Relaxed crystal structures

MgAl2Sb2Te (Imm2), relaxed in r2SCAN+rVV10:
{"group": "Imm2", "cell": {"a": 4.381, "b": 13.269, "c": 6.314}, "sites": [["Mg", "2a", 0, 0, 0], ["Al", "4d", 0, 0.3264, 0.0044], ["Te", "2b", 0, 0.5, 0.7796], ["Sb", "4d", 0, 0.171, 0.7422]]}

MgGa2Sb2Te (Imm2), relaxed in r2SCAN+rVV10:
{"group": "Imm2", "cell": {"a": 4.35, "b": 13.28, "c": 6.287}, "sites": [["Mg", "2a", 0, 0, 0], ["Ga", "4d", 0, 0.3237, -0.0013], ["Te", "2b", 0, 0.5, 0.7774], ["Sb", "4d", 0, 0.17, 0.7365]]}

Mg2SiSb2Te (I-4m2), relaxed in r2SCAN+rVV10:
{"group": "I-4m2", "cell": {"a": 4.345, "c": 19.679}, "sites": [["Si", "2a", 0, 0, 0], ["Sb", "4f", 0, 0.5, 0.076], ["Mg", "4e", 0, 0, 0.3369], ["Te", "2d", 0, 0.5, 0.75]]}

Li2MgZnSb2 (P-4m2), relaxed in r2SCAN+rVV10:
{"group": "P-4m2", "cell": {"a": 4.571, "c": 6.478}, "sites": [["Mg", "1a", 0, 0, 0], ["Zn", "1c", 0.5, 0.5, 0.5], ["Li", "1b", 0.5, 0.5, 0], ["Li", "1d", 0, 0, 0.5], ["Sb", "2g", 0, 0.5, 0.2605]]}

NaMgSb (F-43m), relaxed in r2SCAN+rVV10:
{"group": "F-43m", "cell": {"a": 6.914}, "sites": [["Na", "4a", 0, 0, 0], ["Mg", "4b", 0.5, 0.5, 0.5], ["Sb", "4c", 0.25, 0.25, 0.25]]}

MgHfPt2Sb2 (P-4m2), relaxed in r2SCAN+rVV10:
{"group": "P-4m2", "cell": {"a": 4.487, "c": 6.267}, "sites": [["Mg", "1a", 0, 0, 0], ["Hf", "1c", 0.5, 0.5, 0.5], ["Sb", "1b", 0.5, 0.5, 0], ["Sb", "1d", 0, 0, 0.5], ["Pt", "2g", 0, 0.5, 0.2614]]}

MgTiPt2Sb2 (I-42d), relaxed in r2SCAN+rVV10:
{"group": "I-42d", "cell": {"a": 6.211, "c": 12.487}, "sites": [["Mg", "4a", 0, 0, 0], ["Ti", "4b", 0, 0, 0.5], ["Pt", "8d", 0.2702, 0.25, 0.125], ["Sb", "8c", 0, 0, 0.244]]}

NaLi3Mg4Sb4 (P-43m), relaxed in r2SCAN+rVV10:
{"group": "P-43m", "cell": {"a": 6.692}, "sites": [["Na", "1a", 0, 0, 0], ["Li", "3c", 0, 0.5, 0.5], ["Mg", "1b", 0.5, 0.5, 0.5], ["Mg", "3d", 0.5, 0, 0], ["Sb", "4e", 0.2551, 0.2551, 0.2551]]}

LiMgSb (P42/mmc), relaxed in r2SCAN+rVV10:
{"group": "P4_2/mmc", "cell": {"a": 4.665, "c": 13.263}, "sites": [["Sb", "2a", 0, 0, 0], ["Sb", "2f", 0.5, 0.5, 0.25], ["Mg", "4i", 0, 0.5, 0.1282], ["Li", "4i", 0, 0.5, 0.38]]}
